Relaxed structures: R-3m NaHoS2(10-14) on Pmn21 AgCu2PS4(010)

3 cells of NaHoS2(10-14) on 2 of AgCu2PS4(010), with [20-2-1] along [100]; the film is strained by +4.2% and −4.9% in the plane and +0.5% along its normal. The learned potential PET-MAD placed the film on the substrate, for up to three pairs of terminations. DFT then relaxed up to 6 Å on each side of the interface, with the rest of the substrate held and the rest of the film rigid, and the same atoms of each slab alone.

The interface (12 Ag, 24 Cu, 21 Ho, 21 Na, 12 P and 90 S atoms), relaxed in r2SCAN+rVV10:
180
Lattice="0 7.5813 0 -12.296 0 0 0 0 50.4" pbc="T T F"
S -6.962 2.127 6.875
S -0.814 2.127 6.875
S -6.961 5.477 6.887
S -0.813 5.477 6.887
S -10.281 3.796 7.382
S -4.133 3.796 7.382
Cu -9.032 1.991 7.673
Cu -2.884 1.991 7.673
Cu -9.034 5.6 7.678
Cu -2.886 5.6 7.678
P -6.2 3.799 7.782
P -0.052 3.799 7.782
Ag -6.213 0.015 8.115
Ag -0.065 0.015 8.115
S -9.833 0.005 8.298
S -3.685 0.005 8.298
S -6.677 3.792 9.843
S -0.529 3.792 9.843
Ag -9.222 3.795 9.851
Ag -3.074 3.795 9.851
P -9.245 0.003 10.292
P -3.097 0.003 10.292
S -7.184 -0.001 10.487
S -1.036 -0.001 10.487
Cu -12.283 1.934 11.015
Cu -6.135 1.934 11.015
Cu -12.289 5.644 11.021
Cu -6.141 5.644 11.021
S -10.017 1.702 11.189
S -3.869 1.702 11.189
S -10.021 5.887 11.189
S -3.873 5.887 11.189
S -6.934 2.115 13.182
S -0.786 2.115 13.182
S -6.934 5.466 13.182
S -0.786 5.466 13.182
Cu -9.191 1.875 13.325
Cu -3.043 1.875 13.325
Cu -9.191 5.706 13.325
Cu -3.043 5.706 13.325
S -10.262 3.791 13.919
S -4.114 3.791 13.919
P -6.172 3.791 14.127
P -0.024 3.791 14.127
Ag -12.283 0 14.372
Ag -6.136 0 14.372
S -9.785 0 14.473
S -3.637 0 14.473
S -6.711 3.791 16.128
S -0.563 3.791 16.128
Ag -9.209 3.791 16.229
Ag -3.062 3.791 16.229
P -9.246 0 16.475
P -3.098 0 16.475
S -7.188 0 16.682
S -1.04 0 16.682
Cu -12.265 1.916 17.276
Cu -6.117 1.916 17.276
Cu -12.265 5.666 17.276
Cu -6.117 5.666 17.276
S -10.008 1.676 17.419
S -3.86 1.676 17.419
S -10.008 5.906 17.419
S -3.86 5.906 17.419
S -6.92 2.091 19.441
S -0.77 2.096 19.431
S -6.913 5.495 19.444
S -0.771 5.479 19.405
Cu -9.191 1.885 19.568
Cu -3.027 1.871 19.569
Cu -9.187 5.681 19.552
Cu -3.025 5.703 19.552
S -4.098 3.79 20.139
S -10.239 3.788 20.192
P -6.154 3.792 20.344
P -0.01 3.79 20.357
Ag -12.193 7.573 20.598
S -9.662 7.568 20.74
S -3.665 7.574 20.662
Ag -6.216 0.017 20.836
S -0.564 3.836 22.348
S -6.721 3.801 22.36
Ag -3.047 3.666 22.465
Ag -9.213 3.632 22.586
P -3.088 7.53 22.663
P -9.356 7.524 22.811
S -1.037 0.165 22.921
Cu -12.201 5.885 22.929
Cu -6.002 1.787 23.037
Cu -5.947 5.824 22.99
S -7.242 7.58 23.308
S -10.254 1.597 23.627
S -10.086 5.8 23.605
S -3.792 5.832 23.573
S -3.855 1.606 23.66
Cu -0.269 2.123 23.895
S -0.595 3.232 25.838
S -8.782 3.362 26.34
S -4.741 3.362 26.267
Na -2.687 5.336 26.333
Ho -2.739 1.558 26.41
Na -10.824 5.328 26.428
Ho -10.763 1.56 26.474
Na -6.776 5.329 26.473
S -0.609 7.323 26.53
Ho -6.776 1.627 26.579
S -8.77 7.341 26.607
S -4.771 7.347 26.591
S -10.873 1.554 29.144
S -2.651 1.561 29.087
S -6.756 1.553 29.205
Na -8.81 3.528 29.213
Na -4.705 3.532 29.189
Ho -0.616 7.299 29.212
Na -0.612 3.511 29.273
S -10.87 5.483 29.342
S -2.653 5.482 29.332
Ho -8.812 7.295 29.266
Ho -4.705 7.297 29.251
S -6.758 5.497 29.364
S -8.81 7.28 31.965
S -4.711 7.28 31.965
S -0.613 7.28 31.965
Na -10.859 1.675 32.061
Na -6.761 1.675 32.061
Na -2.662 1.675 32.061
Ho -10.859 5.465 32.06
Ho -6.76 5.465 32.06
Ho -2.661 5.465 32.06
S -8.81 3.651 32.156
S -4.711 3.651 32.156
S -0.612 3.651 32.156
S -10.859 5.434 34.778
S -6.761 5.434 34.778
S -2.662 5.434 34.778
Ho -8.809 3.62 34.873
Ho -4.711 3.62 34.873
Ho -0.612 3.62 34.873
Na -8.81 7.411 34.873
Na -4.711 7.411 34.873
Na -0.613 7.411 34.873
S -10.859 1.805 34.969
S -6.76 1.805 34.969
S -2.662 1.805 34.969
S -8.81 3.588 37.591
S -4.711 3.588 37.591
S -0.613 3.588 37.591
Ho -10.859 1.774 37.686
Ho -6.76 1.774 37.686
Ho -2.661 1.774 37.686
Na -10.859 5.565 37.686
Na -6.761 5.565 37.686
Na -2.662 5.565 37.686
S -8.81 7.541 37.782
S -4.711 7.541 37.782
S -0.612 7.541 37.782
S -10.86 1.744 40.428
S -6.761 1.744 40.428
S -2.663 1.744 40.428
Na -8.811 3.691 40.544
Na -4.712 3.691 40.544
Na -0.613 3.691 40.544
Ho -8.81 7.521 40.536
Ho -4.711 7.521 40.536
Ho -0.613 7.521 40.536
S -10.859 5.662 40.557
S -6.76 5.662 40.557
S -2.661 5.662 40.557
Ho -10.859 5.514 43.19
Ho -6.76 5.514 43.19
Ho -2.661 5.514 43.19
S -8.809 7.383 43.259
S -4.711 7.383 43.259
S -0.612 7.383 43.259
Na -10.858 1.844 43.352
Na -6.759 1.844 43.352
Na -2.661 1.844 43.352
S -8.808 3.816 43.493
S -4.709 3.816 43.493
S -0.61 3.816 43.493

The strained slab of R-3m NaHoS2(10-14) alone (21 Ho, 21 Na and 42 S atoms), relaxed in r2SCAN+rVV10:
84
Lattice="0 7.5813 0 -12.296 0 0 0 0 30.72" pbc="T T F"
S -8.803 3.384 6.78
S -4.705 3.384 6.78
S -0.606 3.384 6.781
Na -10.852 5.372 6.892
Na -6.754 5.372 6.892
Na -2.655 5.372 6.891
S -8.803 7.418 7.007
S -4.704 7.418 7.007
S -0.606 7.418 7.007
Ho -10.854 1.696 7.087
Ho -6.754 1.695 7.086
Ho -2.655 1.696 7.087
S -10.853 1.553 9.692
S -6.754 1.553 9.691
S -2.656 1.553 9.692
Na -8.804 3.538 9.699
Na -4.705 3.538 9.699
Na -0.606 3.537 9.705
Ho -8.803 7.285 9.717
Ho -4.705 7.285 9.717
Ho -0.606 7.284 9.717
S -10.853 5.495 9.826
S -6.754 5.495 9.826
S -2.655 5.495 9.826
Na -10.853 1.665 12.548
Na -6.755 1.665 12.548
Na -2.656 1.665 12.548
Ho -10.853 5.455 12.548
Ho -6.754 5.455 12.548
Ho -2.655 5.455 12.548
S -8.804 7.27 12.453
S -4.705 7.27 12.453
S -0.606 7.27 12.453
S -8.803 3.641 12.643
S -4.705 3.641 12.643
S -0.606 3.641 12.643
S -10.853 5.424 15.266
S -6.754 5.424 15.266
S -2.656 5.424 15.266
Ho -8.803 3.61 15.361
Ho -4.705 3.61 15.361
Ho -0.606 3.61 15.361
Na -8.804 7.401 15.361
Na -4.705 7.401 15.361
Na -0.607 7.401 15.361
S -10.853 1.796 15.456
S -6.754 1.796 15.456
S -2.655 1.796 15.456
S -8.804 3.579 18.079
S -4.705 3.579 18.079
S -0.606 3.579 18.079
Ho -10.853 1.764 18.174
Ho -6.754 1.764 18.174
Ho -2.655 1.764 18.174
Na -10.853 5.555 18.174
Na -6.755 5.555 18.174
Na -2.656 5.555 18.174
S -8.803 7.531 18.269
S -4.705 7.531 18.269
S -0.606 7.531 18.269
S -10.854 1.734 20.915
S -6.755 1.734 20.915
S -2.657 1.734 20.915
Na -8.805 3.682 21.031
Na -4.706 3.682 21.031
Na -0.607 3.682 21.031
S -10.852 5.653 21.044
S -6.754 5.653 21.044
S -2.655 5.653 21.044
Ho -8.804 7.512 21.024
Ho -4.705 7.512 21.024
Ho -0.607 7.512 21.024
Ho -10.852 5.504 23.678
Ho -6.754 5.504 23.678
Ho -2.655 5.504 23.678
S -8.803 7.373 23.747
S -4.705 7.373 23.747
S -0.606 7.373 23.747
Na -10.852 1.834 23.84
Na -6.753 1.834 23.84
Na -2.654 1.834 23.84
S -8.802 3.806 23.98
S -4.703 3.806 23.98
S -0.604 3.806 23.98
